Relaxed structures from a DFT study of interstitial O in a stack of amorphous HfO2 between TaN(001) electrodes

They can include metastable forms and reference structures, such as a clean host or a free molecule. Learned potentials proposed many of the starting structures, and made any amorphous part.

A periodic cell (Hf57N65O115Ta65), relaxed in r2SCAN:
302
Lattice="11.2093 0 0 0 11.2093 0 0.0931 0.4669 27.5963" pbc="T T T"
Ta 7.04 1.587 0.008
Ta 8.601 3.97 0.003
N 10.955 4.507 -0.003
Ta 6.339 5.602 0.039
Ta 1.033 9.32 0.018
Ta 9.762 10.893 0.029
Ta 2.986 0.709 0.142
Ta 4.697 3.115 0.116
N 5.787 8.023 0.118
Ta 5.365 10.399 0.142
N 7.57 10.635 0.114
N 0.716 0.241 0.182
N 9.297 1.917 0.21
Ta 0.323 2.356 0.23
Ta 1.956 4.798 0.156
Ta 3.551 7.502 0.201
N 3.273 9.742 0.232
Ta 10.15 8.832 1.938
Ta 1.554 7.187 1.996
N 7.963 8.363 2.028
Ta 2.298 2.91 2.12
Ta 6.695 3.668 2.131
N 8.83 4.196 2.113
Ta 3.961 5.472 2.08
N 10.595 6.65 2.115
Ta 4.994 1.131 2.163
N 6.183 5.821 2.169
Ta 8.373 6.283 2.181
N 5.493 10.144 2.234
N 9.66 11.072 2.239
N 2.722 0.796 2.271
Ta 9.197 2.096 2.33
N 4.493 3.297 2.31
N 1.172 9.232 2.295
Ta 7.605 10.484 2.313
Ta 0.599 0.074 2.407
N 7.146 1.484 2.42
N 0.193 2.273 2.383
Ta 10.94 4.487 2.389
N 1.839 5.071 2.436
N 3.648 7.663 2.434
Ta 5.817 7.969 2.412
Ta 3.332 9.87 2.412
N 9.994 8.68 3.965
Ta 7.895 8.438 4.227
N 4.202 5.327 4.309
Ta 10.409 6.65 4.288
Ta 2.889 0.56 4.419
N 5.003 1.136 4.4
N 6.677 3.776 4.382
Ta 8.937 4.079 4.364
Ta 6.264 6.002 4.381
N 1.439 7.208 4.424
Ta 5.396 10.179 4.409
Ta 9.816 10.895 4.389
Ta 0.154 2.567 4.485
N 2.372 2.867 4.469
N 8.36 6.263 4.471
Ta 1.141 9.37 4.484
N 0.718 0.421 4.608
N 9.295 1.811 4.552
Ta 2.056 5.139 4.636
Ta 3.688 7.454 4.583
N 7.596 10.652 4.569
Ta 7.106 1.625 4.716
Ta 4.513 3.238 4.672
N 11.101 4.66 4.657
N 5.723 8.09 4.723
N 3.25 9.604 4.689
O 10.799 9.727 5.73
N 8.03 8.433 6.288
N 10.52 6.852 6.471
N 2.748 0.601 6.628
N 8.804 4.454 6.573
Ta 3.981 5.55 6.638
N 6.23 5.853 6.599
N 5.591 10.299 6.647
Ta 4.944 1.239 6.698
N 0.266 2.373 6.69
Ta 6.861 3.691 6.699
N 1.858 4.836 6.708
N 9.545 0.12 6.808
N 7.151 1.411 6.832
Ta 9.202 2.196 6.765
Ta 2.512 2.731 6.825
N 4.647 3.489 6.78
Ta 1.454 7.099 6.794
N 3.706 7.689 6.758
N 1.544 9.29 6.791
Ta 0.5 11.236 6.81
Ta 10.887 4.668 6.902
Ta 5.959 8.058 6.866
Ta 3.51 9.818 6.901
Ta 8.367 6.498 7.098
Ta 7.636 10.388 7.078
Ta 9.91 8.811 7.299
Ta 2.853 0.795 8.848
Ta 0.202 2.433 8.848
Ta 1.964 5.236 8.807
N 4.124 5.459 8.843
N 4.986 1.058 8.924
Ta 7.029 1.729 8.908
Ta 4.669 3.248 8.857
N 6.765 3.851 8.879
Ta 8.968 4.135 8.92
Ta 6.261 6.011 8.9
Ta 3.958 7.648 8.913
Ta 1.048 9.218 8.869
Ta 5.428 10.066 8.931
N 0.814 0.285 8.979
N 9.242 2.03 8.961
Ta 10.642 6.812 8.993
N 1.688 7.259 8.973
Ta 9.906 11.236 8.952
N 2.436 2.982 9.072
N 3.226 9.782 9.083
N 11.132 4.623 9.16
N 7.614 10.726 9.198
N 8.46 6.297 9.314
Ta 7.949 8.488 9.342
N 10.112 8.992 9.403
N 5.932 8.051 9.734
O 6.836 1.47 10.913
O 1.994 5.168 10.923
O 1.156 9.299 10.908
O 3.055 0.826 10.975
O 0.335 2.54 10.981
O 9.178 4.144 10.972
O 6.36 5.742 11.04
O 3.697 7.716 11.016
O 4.626 3.14 11.068
O 10.537 6.812 11.11
O 5.091 10.21 11.056
O 9.737 11.342 11.089
Hf 2.436 3.012 11.37
Hf 7.797 10.845 11.358
Hf 8.369 5.936 11.529
Hf 3.043 9.771 11.48
Hf 10.49 8.962 11.579
Hf 11.155 4.679 11.651
Hf 5.025 1.06 11.818
Hf 5.763 7.671 11.796
Hf 2.795 6.402 12.476
Hf 10.853 1.332 12.565
Hf 5.371 4.239 12.836
O 4.732 6.179 12.845
O 0.048 10.547 12.819
O 7.523 7.291 12.908
O 6.445 11.226 12.857
O 3.198 4.281 13.032
O 2.485 8.356 12.986
O 1.813 1.882 13.07
O 7.349 4.293 13.114
O 9.67 5.457 13.122
O 8.949 1.705 13.289
O 0.996 5.738 13.308
O 8.659 10.016 13.314
O 3.416 10.754 13.256
O 10.833 3.334 13.449
O 4.985 2.244 13.498
O 10.591 8.164 13.534
O 5.34 8.617 13.649
Hf 1.57 3.77 14.108
Hf 8.928 3.702 14.168
Hf 7.631 0.494 14.361
Hf 7.314 8.439 14.538
Hf 10.806 6.481 14.628
Hf 3.551 8.856 14.616
Hf 10.495 9.95 14.603
Hf 2.388 0.663 14.714
O 0.186 0.927 14.655
O 5.349 4.352 15.028
O 3.064 6.932 15.056
O 1.698 9.916 15.119
O 7.042 2.104 15.347
O 2.827 2.708 15.381
O 6.606 10.167 15.373
O 4.243 0.463 15.59
O 9.377 5.316 15.596
Hf 4.886 2.435 15.698
O 9.052 8.709 15.73
O 9.109 11.344 15.676
O 0.79 4.978 15.755
O 6.71 7.102 15.812
O 0.595 7.585 16.045
O 9.454 2.783 16.069
Hf 6.023 5.479 16.548
Hf 10.883 1.263 16.553
O 10.95 10.327 16.641
Hf 2.197 6.175 16.725
O 3.643 9.302 16.711
O 1.717 0.898 16.914
Hf 5.474 10.588 17.03
Hf 1.332 9.219 17.094
O 4.158 5.697 17.201
O 5.774 1.417 17.304
O 7.074 3.88 17.302
Hf 10.168 4.502 17.302
Hf 7.822 1.847 17.38
O 0.376 3.024 17.448
Hf 9.079 9.797 17.495
O 7.412 10.927 17.769
O 4.139 3.072 17.914
O 9.608 0.716 18.078
O 2.256 7.613 18.071
Hf 2.122 2.443 18.215
O 5.656 8.875 18.276
O 8.837 5.596 18.447
O 0.072 5.914 18.465
O 10.809 8.726 18.538
O 2.28 4.698 18.58
O 9.236 3.137 18.651
O 6.204 5.798 18.739
O 8.237 8.307 18.667
O 4.353 11.056 18.731
Hf 3.72 8.943 18.898
O 1.92 9.999 18.941
Hf 4.254 5.05 19.228
Hf 4.977 1.633 19.31
O 6.954 2.281 19.337
Hf 7.533 4.303 19.362
Hf 9.75 7.161 19.401
O 0.812 1.582 19.598
O 4.223 7.106 19.612
Hf 6.461 7.705 19.727
Hf 10.012 1.577 19.909
O 3.133 2.203 20.096
Hf 1.293 5.652 20.141
O 10.408 10.792 20.353
Hf 0.788 9.614 20.498
O 5.459 3.935 20.602
O 8.395 0.716 20.769
O 8.021 6.643 20.772
O 1.684 7.647 20.866
O 0.769 3.919 20.968
O 3.207 5.342 21.036
O 10.634 6 21.027
O 4.216 9.216 20.96
O 7.08 9.264 21.007
O 5.547 0.845 21.091
O 8.432 3.563 21.074
O 10.238 8.516 21.108
Hf 1.6 1.963 21.516
O 5.633 6.854 21.517
Hf 8.874 10.155 21.649
Hf 7.177 1.889 21.813
O 10.673 2.04 21.825
Hf 3.582 7.4 21.84
O 1.694 10.959 21.756
Hf 10.127 4.184 22.021
Hf 5.597 10.246 22.129
Hf 4.6 4.25 22.525
Hf 7.246 6.879 22.697
O 2.912 3.07 22.793
Hf 10.472 7.301 22.763
O 7.187 11.268 22.89
O 9.19 5.742 23.154
O 8.714 8.432 23.168
O 9.862 11.042 23.178
O 5.842 2.596 23.259
O 6.506 5.048 23.322
O 2.666 8.664 23.306
O 8.691 2.67 23.404
O 3.917 6.006 23.377
O 5.903 8.538 23.426
O 4.23 11.14 23.398
O 1.22 1.337 23.645
O 11.208 3.751 23.638
O 0.839 6.368 23.577
Hf 2.327 10.698 23.792
O 11.232 8.883 23.857
Hf 10.394 1.678 24.029
Hf 7.393 3.742 24.691
Hf 2.263 2.909 24.808
Hf 9.564 9.739 24.803
Hf 5.233 1.216 24.872
O 4.236 3.732 24.923
Hf 1.521 7.857 24.972
Hf 11.072 5.014 25.248
O 3.067 1.155 25.363
Hf 4.182 5.743 25.401
Hf 5.802 8.587 25.445
O 7.109 1.871 25.477
O 6.096 6.539 25.538
O 1.67 9.866 25.541
O 9.846 0.475 25.583
O 9.119 4.404 25.563
O 2.006 5.15 25.564
O 10.741 6.979 25.558
O 3.703 7.804 25.601
O 7.804 9.001 25.569
O 0.379 2.819 25.747
O 5.472 10.567 25.664
N 6.657 4.13 26.668
N 10.343 9.36 26.707
N 5.023 1.639 26.897
N 1.573 7.495 27.308
N 2.6 3.227 27.416
N 4.216 5.76 27.509
N 8.489 6.709 27.57
Ta 10.582 7.339 27.57
Ta 8.257 8.989 27.577

A periodic cell (Hf57N65O115Ta65), relaxed in r2SCAN:
302
Lattice="11.2093 0 0 0 11.2093 0 0.0931 0.4669 27.5963" pbc="T T T"
Ta 7.073 1.569 0.018
Ta 8.705 3.996 0.022
Ta 8.211 8.509 0.038
Ta 1.015 9.306 0.048
Ta 9.782 10.875 0.041
Ta 3.015 0.709 0.143
N 9.287 1.831 0.075
Ta 4.715 3.126 0.138
Ta 1.87 4.908 0.088
Ta 6.392 5.606 0.063
N 5.807 8.017 0.141
N 0.729 0.238 0.191
Ta 0.225 2.355 0.189
Ta 3.543 7.524 0.195
N 3.292 9.74 0.242
Ta 5.394 10.401 0.166
N 7.596 10.608 0.158
Ta 11.127 4.512 1.954
Ta 1.537 7.09 1.996
Ta 4.118 5.527 2.146
N 7.991 8.294 2.079
Ta 10.171 8.85 2.128
Ta 5.03 1.151 2.163
Ta 9.315 2.15 2.166
Ta 2.308 2.799 2.179
Ta 6.74 3.648 2.159
N 6.243 5.817 2.17
Ta 8.383 6.153 2.167
N 10.56 6.67 2.196
N 9.69 11.141 2.235
N 2.737 0.72 2.292
N 4.514 3.325 2.325
N 1.199 9.211 2.264
N 5.55 10.163 2.263
Ta 0.575 0.088 2.375
N 7.213 1.489 2.402
N 8.912 4.173 2.352
N 2.039 4.969 2.384
N 3.639 7.684 2.365
Ta 5.852 7.981 2.411
Ta 3.353 9.861 2.436
Ta 7.707 10.488 2.374
N 0.237 2.302 2.456
N 10.991 4.624 3.969
Ta 6.284 5.973 4.35
N 1.574 7.127 4.326
Ta 8.044 8.514 4.275
N 5.014 1.167 4.375
N 2.482 2.777 4.438
N 6.791 3.782 4.384
N 4.088 5.356 4.439
N 8.444 6.303 4.439
N 10.183 8.75 4.447
Ta 5.319 10.195 4.438
Ta 9.798 10.94 4.443
Ta 2.915 0.58 4.48
N 9.282 1.891 4.456
Ta 3.868 7.495 4.47
Ta 1.047 9.371 4.487
N 0.736 0.382 4.555
Ta 0.141 2.514 4.596
Ta 1.873 5.002 4.583
N 7.55 10.653 4.63
Ta 7.117 1.58 4.685
Ta 4.638 3.291 4.683
Ta 9.019 4.154 4.695
Ta 10.632 6.568 4.679
N 5.926 8.137 4.69
N 3.208 9.562 4.66
O 0.808 3.9 5.833
N 8.057 8.477 6.337
N 6.428 5.834 6.597
Ta 1.381 6.974 6.636
N 0.961 9.042 6.609
N 9.709 11.037 6.644
N 2.9 0.869 6.657
Ta 5.106 1.227 6.662
Ta 9.347 2.144 6.714
Ta 6.681 3.596 6.715
N 2.453 5.12 6.699
N 3.635 7.628 6.672
N 5.366 10.252 6.676
Ta 0.79 11.206 6.717
N 7.328 1.37 6.796
N 0.234 1.932 6.75
Ta 2.192 2.919 6.846
N 4.41 3.354 6.779
N 8.668 4.334 6.838
Ta 4.375 5.606 6.802
N 10.403 6.845 6.809
Ta 5.938 8.079 6.833
Ta 3.122 9.817 6.822
Ta 10.73 4.761 7.049
Ta 7.559 10.411 7.049
Ta 8.291 6.527 7.133
Ta 9.995 8.888 7.1
Ta 2.777 0.66 8.821
Ta 0.19 2.541 8.822
Ta 4.673 3.306 8.844
Ta 1.856 5.093 8.751
N 1.629 7.196 8.83
Ta 1.07 9.262 8.829
N 4.929 1.073 8.855
Ta 7.001 1.673 8.877
N 9.253 1.93 8.914
N 6.748 3.809 8.945
N 4.124 5.449 8.934
Ta 6.274 5.979 8.928
Ta 3.923 7.631 8.868
Ta 5.423 10.02 8.925
Ta 9.848 11.061 8.876
N 0.693 0.319 8.954
Ta 8.904 3.997 9.035
Ta 10.664 6.865 9.017
N 2.441 2.905 9.058
N 3.221 9.739 9.071
N 7.579 10.711 9.198
N 10.975 4.711 9.254
N 8.48 6.293 9.286
Ta 7.985 8.505 9.277
N 10.14 8.956 9.346
N 5.943 8.02 9.717
O 6.807 1.447 10.899
O 1.935 5.133 10.887
O 1.13 9.293 10.868
O 3.03 0.768 10.951
O 0.287 2.549 10.971
O 9.078 4.132 11.041
O 3.662 7.699 10.976
O 5.069 10.17 11.041
O 9.745 11.247 11.037
O 4.592 3.106 11.069
O 6.391 5.75 11.058
O 10.521 6.851 11.118
Hf 2.396 2.999 11.347
Hf 7.778 10.843 11.34
Hf 8.397 6.028 11.509
Hf 3.011 9.753 11.477
Hf 10.463 9.018 11.591
Hf 11.11 4.674 11.659
Hf 4.995 1.04 11.811
Hf 5.726 7.651 11.784
Hf 2.761 6.373 12.403
Hf 10.836 1.329 12.547
Hf 5.342 4.213 12.847
O 4.692 6.162 12.81
O 0.063 10.557 12.816
O 6.425 11.205 12.845
O 7.506 7.327 12.881
O 1.788 1.874 13.046
O 3.162 4.271 12.999
O 2.467 8.323 12.97
O 9.642 5.479 13.123
O 7.292 4.269 13.199
O 3.396 10.737 13.248
O 8.93 1.69 13.254
O 0.979 5.737 13.291
O 8.663 10.015 13.285
O 10.812 3.331 13.445
O 4.958 2.222 13.493
O 10.594 8.178 13.52
O 5.312 8.595 13.648
Hf 1.549 3.767 14.099
Hf 8.909 3.709 14.169
Hf 7.616 0.492 14.345
Hf 7.29 8.436 14.537
O 0.17 0.931 14.646
Hf 10.802 6.49 14.624
Hf 3.522 8.825 14.615
Hf 10.489 9.956 14.605
Hf 2.371 0.653 14.701
O 5.279 4.344 15.037
O 3.051 6.93 15.097
O 1.675 9.906 15.112
O 7.015 2.084 15.346
O 2.801 2.695 15.359
O 6.591 10.163 15.363
O 4.219 0.455 15.59
O 9.376 5.32 15.591
Hf 4.86 2.422 15.708
O 0.783 4.978 15.74
O 9.038 8.71 15.716
O 9.097 11.341 15.657
O 6.696 7.082 15.792
O 0.577 7.585 16.049
O 9.434 2.783 16.06
Hf 10.869 1.266 16.547
Hf 5.993 5.469 16.544
O 10.938 10.331 16.636
Hf 2.174 6.166 16.749
O 3.622 9.302 16.714
O 1.699 0.895 16.909
Hf 5.456 10.58 17.025
Hf 1.318 9.218 17.098
O 4.142 5.7 17.222
O 5.758 1.406 17.306
O 7.058 3.883 17.29
Hf 10.156 4.503 17.297
Hf 7.805 1.844 17.376
O 0.366 3.027 17.437
Hf 9.067 9.795 17.488
O 7.4 10.921 17.758
O 4.121 3.055 17.893
O 9.593 0.718 18.07
O 2.239 7.614 18.087
Hf 2.11 2.441 18.211
O 5.643 8.868 18.271
O 8.833 5.596 18.448
O 0.073 5.915 18.45
O 10.792 8.728 18.519
O 9.223 3.137 18.641
O 2.277 4.695 18.59
O 6.198 5.8 18.741
O 8.225 8.308 18.664
O 4.346 11.048 18.735
Hf 3.71 8.944 18.904
O 1.909 10.004 18.942
Hf 4.25 5.058 19.244
Hf 4.968 1.626 19.314
O 6.939 2.288 19.324
Hf 7.525 4.302 19.36
Hf 9.745 7.168 19.392
O 0.804 1.589 19.595
O 4.219 7.108 19.624
Hf 6.455 7.712 19.733
Hf 10.003 1.584 19.906
O 3.129 2.21 20.09
Hf 1.293 5.668 20.139
O 10.406 10.804 20.349
Hf 0.789 9.632 20.509
O 5.457 3.947 20.611
O 8.384 0.724 20.759
O 8.021 6.647 20.776
O 1.681 7.667 20.876
O 0.767 3.931 20.953
O 3.201 5.356 21.049
O 10.636 6.014 21.016
O 4.228 9.217 20.963
O 7.078 9.267 21.015
O 5.547 0.846 21.097
O 8.43 3.567 21.071
O 10.228 8.529 21.088
Hf 1.595 1.98 21.513
O 5.636 6.863 21.531
Hf 8.872 10.169 21.648
O 1.707 10.974 21.745
Hf 7.18 1.892 21.831
O 10.669 2.049 21.817
Hf 3.583 7.406 21.852
Hf 10.132 4.19 22.014
Hf 5.596 10.249 22.147
Hf 4.616 4.263 22.542
Hf 7.261 6.888 22.7
Hf 10.503 7.328 22.744
O 2.918 3.093 22.786
O 7.191 11.272 22.89
O 9.248 5.755 23.169
O 8.734 8.437 23.171
O 9.851 11.057 23.174
O 5.838 2.603 23.269
O 6.533 5.061 23.334
O 2.708 8.692 23.306
O 8.69 2.675 23.41
O 3.94 6.018 23.4
O 5.938 8.542 23.449
O 4.233 11.159 23.418
O 0.881 6.415 23.55
O 1.23 1.35 23.623
O 11.235 3.761 23.613
O 11.283 8.948 23.788
Hf 2.323 10.724 23.793
Hf 10.399 1.692 24.044
Hf 7.389 3.74 24.718
Hf 2.242 2.952 24.783
Hf 9.588 9.73 24.789
Hf 5.223 1.23 24.893
O 4.249 3.745 24.946
Hf 1.539 7.905 24.944
Hf 11.03 5.09 25.188
O 3.065 1.207 25.39
Hf 4.184 5.756 25.426
O 7.109 1.866 25.488
O 9.101 4.418 25.538
O 2.011 5.129 25.512
O 10.723 7.078 25.489
Hf 5.843 8.598 25.472
O 1.674 9.902 25.544
O 9.859 0.45 25.579
O 6.096 6.534 25.583
O 3.731 7.819 25.608
O 7.838 9.006 25.61
O 0.373 2.784 25.706
O 5.489 10.576 25.68
N 6.684 4.129 26.711
N 10.346 9.38 26.701
N 5.043 1.65 26.924
N 1.579 7.562 27.223
N 10.998 5.062 27.352
N 2.571 3.287 27.536
N 4.21 5.768 27.577
N 8.528 6.744 27.571
Ta 10.604 7.389 27.55

A periodic cell (Hf57N65O115Ta65), relaxed in r2SCAN:
302
Lattice="11.2093 0 0 0 11.2093 0 0.0931 0.4669 27.5963" pbc="T T T"
Ta 4.691 3.127 0.004
Ta 10.541 6.908 0.002
Ta 8.252 8.537 0.005
Ta 9.803 10.883 0.047
Ta 3.028 0.695 0.145
N 9.313 1.91 0.127
Ta 1.926 4.849 0.137
N 5.801 8.03 0.066
Ta 1.043 9.295 0.052
N 7.602 10.638 0.123
N 0.743 0.239 0.177
Ta 0.295 2.357 0.214
Ta 3.577 7.541 0.169
N 3.304 9.75 0.237
Ta 5.413 10.398 0.168
Ta 6.662 3.609 1.94
N 8.92 4.266 2.022
N 6.308 5.771 1.978
Ta 1.509 7.155 1.957
N 7.894 8.385 2.027
Ta 2.311 2.866 2.145
Ta 4.14 5.581 2.093
Ta 8.393 6.34 2.123
Ta 5.026 1.148 2.169
N 4.489 3.333 2.231
Ta 11.139 4.498 2.198
Ta 10.16 8.867 2.209
N 9.681 11.212 2.187
Ta 0.569 0.057 2.346
N 2.722 0.766 2.281
Ta 9.162 2.096 2.279
N 0.162 2.239 2.33
N 10.602 6.673 2.291
Ta 5.788 7.919 2.292
N 1.217 9.226 2.292
N 5.556 10.133 2.273
Ta 7.718 10.489 2.338
N 7.159 1.443 2.416
N 2.06 5.083 2.367
N 3.569 7.721 2.353
Ta 3.359 9.891 2.444
N 6.602 3.789 4.019
Ta 8.816 4.046 4.137
Ta 6.301 5.949 4.165
Ta 8.006 8.403 4.25
N 8.477 6.235 4.308
N 1.575 7.136 4.341
N 5.062 1.175 4.395
Ta 0.309 2.542 4.401
N 10.854 4.645 4.39
Ta 3.832 7.555 4.423
Ta 5.313 10.199 4.433
Ta 9.776 10.884 4.375
N 0.746 0.357 4.513
Ta 2.936 0.56 4.469
N 9.407 1.823 4.52
N 2.524 2.791 4.457
Ta 1.887 4.899 4.468
N 4.106 5.418 4.453
Ta 1.041 9.346 4.508
N 7.552 10.667 4.54
Ta 10.647 6.75 4.646
N 5.89 8.133 4.597
N 10.141 8.774 4.636
Ta 7.181 1.77 4.677
Ta 4.659 3.311 4.681
N 3.179 9.572 4.661
O 8.04 3.376 5.887
N 6.415 5.901 6.191
N 8.026 8.341 6.31
Ta 0.026 4.597 6.523
N 2.972 0.863 6.621
N 0.234 2.219 6.583
N 2.224 5.051 6.614
Ta 1.367 7.032 6.641
Ta 5.18 1.339 6.671
N 3.589 7.598 6.671
N 1.026 9.132 6.651
N 5.376 10.24 6.665
N 9.747 10.977 6.665
Ta 0.814 11.319 6.695
N 7.298 1.073 6.751
Ta 9.204 2 6.818
N 4.412 3.385 6.824
Ta 4.359 5.555 6.825
N 10.303 6.559 6.82
Ta 5.89 7.964 6.791
Ta 3.192 9.859 6.812
Ta 2.273 2.898 6.895
Ta 10.037 8.753 6.987
Ta 7.55 10.261 7.028
Ta 6.537 3.939 7.132
Ta 8.183 6.373 7.207
N 9.811 3.781 7.611
Ta 2.721 0.645 8.799
N 4.896 1.056 8.835
Ta 0.072 2.667 8.795
Ta 1.853 5.064 8.812
N 1.554 7.178 8.821
Ta 0.962 9.261 8.824
N 0.619 0.354 8.911
Ta 7.031 1.646 8.867
Ta 3.877 7.621 8.886
Ta 5.382 9.968 8.905
Ta 9.84 10.944 8.88
N 9.233 1.788 8.997
Ta 4.591 3.226 8.958
N 4.003 5.435 8.972
Ta 10.616 6.754 8.988
N 3.153 9.711 9.026
N 2.35 2.864 9.104
Ta 6.145 5.899 9.135
Ta 8.684 3.95 9.214
N 7.535 10.621 9.166
N 6.57 3.742 9.259
N 8.448 6.188 9.33
Ta 7.95 8.405 9.261
N 10.076 8.833 9.349
N 11.084 4.723 9.567
N 5.895 7.978 9.736
O 2.993 0.716 10.944
O 6.737 1.331 10.89
O 2.004 5.141 10.948
O 1.098 9.268 10.856
O 0.258 2.498 10.98
O 3.628 7.697 10.994
O 5.043 10.13 11.039
O 9.685 11.101 11.031
O 4.536 3.05 11.143
O 10.483 6.854 11.147
O 9.03 4.126 11.194
O 6.366 5.708 11.224
Hf 7.702 10.756 11.324
Hf 2.358 2.983 11.371
Hf 2.979 9.746 11.477
Hf 8.41 6.054 11.564
Hf 10.453 8.993 11.603
Hf 11.101 4.684 11.715
Hf 5.702 7.659 11.833
Hf 4.948 0.992 11.862
Hf 2.743 6.377 12.464
Hf 10.819 1.323 12.557
O 0.059 10.554 12.814
Hf 5.324 4.222 12.885
O 4.667 6.182 12.877
O 7.497 7.352 12.913
O 6.4 11.151 12.872
O 2.448 8.351 12.987
O 1.784 1.868 13.07
O 3.154 4.261 13.061
O 9.624 5.503 13.198
O 3.407 10.755 13.242
O 8.92 1.683 13.258
O 7.251 4.239 13.33
O 8.649 9.998 13.319
O 0.97 5.738 13.352
O 4.967 2.202 13.541
O 10.812 3.307 13.492
O 10.602 8.177 13.539
O 5.303 8.606 13.682
Hf 1.54 3.76 14.144
Hf 8.909 3.709 14.207
Hf 7.611 0.494 14.337
Hf 7.287 8.447 14.567
Hf 3.51 8.833 14.632
Hf 10.474 9.957 14.603
Hf 2.366 0.646 14.713
O 0.162 0.913 14.656
Hf 10.783 6.499 14.67
O 5.233 4.338 15.073
O 3.035 6.937 15.096
O 1.68 9.911 15.126
O 7.017 2.068 15.375
O 2.781 2.673 15.409
O 6.596 10.168 15.396
O 4.209 0.435 15.608
O 9.368 5.316 15.646
Hf 4.862 2.408 15.707
O 9.047 8.688 15.728
O 9.077 11.336 15.674
O 0.769 4.975 15.787
O 6.696 7.079 15.812
O 9.435 2.773 16.088
O 0.586 7.594 16.077
Hf 5.997 5.462 16.547
Hf 10.864 1.254 16.553
O 10.926 10.322 16.63
O 3.612 9.296 16.738
Hf 2.165 6.183 16.759
O 1.688 0.863 16.938
Hf 5.453 10.584 17.041
Hf 1.309 9.234 17.12
O 4.142 5.728 17.22
O 5.751 1.408 17.322
O 7.06 3.872 17.305
Hf 10.165 4.495 17.327
Hf 7.807 1.827 17.389
O 0.367 3.004 17.464
Hf 9.06 9.788 17.49
O 7.397 10.925 17.789
O 4.127 3.076 17.918
O 9.605 0.7 18.084
O 2.223 7.619 18.114
Hf 2.117 2.426 18.213
O 5.641 8.88 18.282
O 8.84 5.585 18.479
O 0.069 5.925 18.468
O 10.774 8.736 18.521
O 2.266 4.702 18.579
O 9.231 3.124 18.671
O 6.201 5.805 18.734
O 8.215 8.293 18.651
O 4.331 11.06 18.75
Hf 3.705 8.944 18.906
O 1.903 10.002 18.973
Hf 4.241 5.057 19.21
Hf 4.969 1.635 19.318
O 6.945 2.273 19.346
Hf 7.518 4.295 19.358
Hf 9.741 7.176 19.401
O 0.844 1.582 19.624
O 4.22 7.115 19.623
Hf 6.452 7.708 19.725
Hf 10.043 1.569 19.904
O 3.146 2.245 20.12
Hf 1.294 5.675 20.138
O 10.427 10.798 20.366
O 5.472 3.955 20.57
Hf 0.81 9.638 20.553
O 8.414 0.733 20.766
O 8.023 6.68 20.781
O 1.684 7.656 20.895
O 0.784 3.94 20.973
O 3.212 5.348 21.028
O 10.637 6.013 21.026
O 4.218 9.22 20.97
O 7.084 9.278 20.998
O 5.548 0.856 21.1
O 8.403 3.594 21.09
O 10.242 8.529 21.104
Hf 1.622 2.018 21.538
O 5.629 6.842 21.526
Hf 8.878 10.17 21.653
Hf 7.189 1.89 21.811
O 10.687 2.06 21.818
Hf 3.584 7.41 21.849
O 1.716 10.988 21.778
Hf 10.121 4.196 22.009
Hf 5.604 10.254 22.123
Hf 4.652 4.287 22.458
Hf 7.258 6.901 22.695
Hf 10.482 7.317 22.754
O 2.974 3.118 22.854
O 7.202 11.274 22.882
O 9.189 5.769 23.143
O 8.731 8.455 23.172
O 9.88 11.063 23.173
O 5.836 2.632 23.253
O 6.515 5.054 23.295
O 2.69 8.687 23.309
O 8.705 2.662 23.39
O 3.919 5.989 23.377
O 5.932 8.558 23.413
O 4.25 11.157 23.407
O 1.254 1.375 23.642
O 11.205 3.775 23.617
O 0.842 6.385 23.587
O 11.259 8.911 23.828
Hf 2.347 10.728 23.807
Hf 10.42 1.702 24.034
Hf 7.419 3.754 24.654
Hf 2.293 2.93 24.846
Hf 9.601 9.758 24.794
Hf 5.242 1.229 24.868
Hf 1.533 7.901 24.975
O 4.285 3.698 25.162
Hf 11.105 5.06 25.216
O 3.084 1.159 25.384
O 7.132 1.865 25.439
Hf 4.197 5.77 25.386
Hf 5.851 8.624 25.436
O 9.156 4.427 25.502
O 2.043 5.133 25.544
O 6.11 6.551 25.47
O 9.88 0.482 25.584
O 10.775 7.024 25.572
O 3.745 7.831 25.589
O 7.854 9.029 25.596
O 1.683 9.895 25.551
O 0.397 2.826 25.722
O 5.501 10.585 25.662
N 6.725 4.125 26.622
N 10.378 9.373 26.701
N 5.067 1.607 26.907
N 1.621 7.527 27.249
Ta 7.194 2.035 27.535
N 2.573 3.24 27.488
Ta 8.788 4.449 27.541
N 11.06 5.024 27.504
N 4.227 5.78 27.516
Ta 6.52 6.084 27.533
N 8.546 6.743 27.505
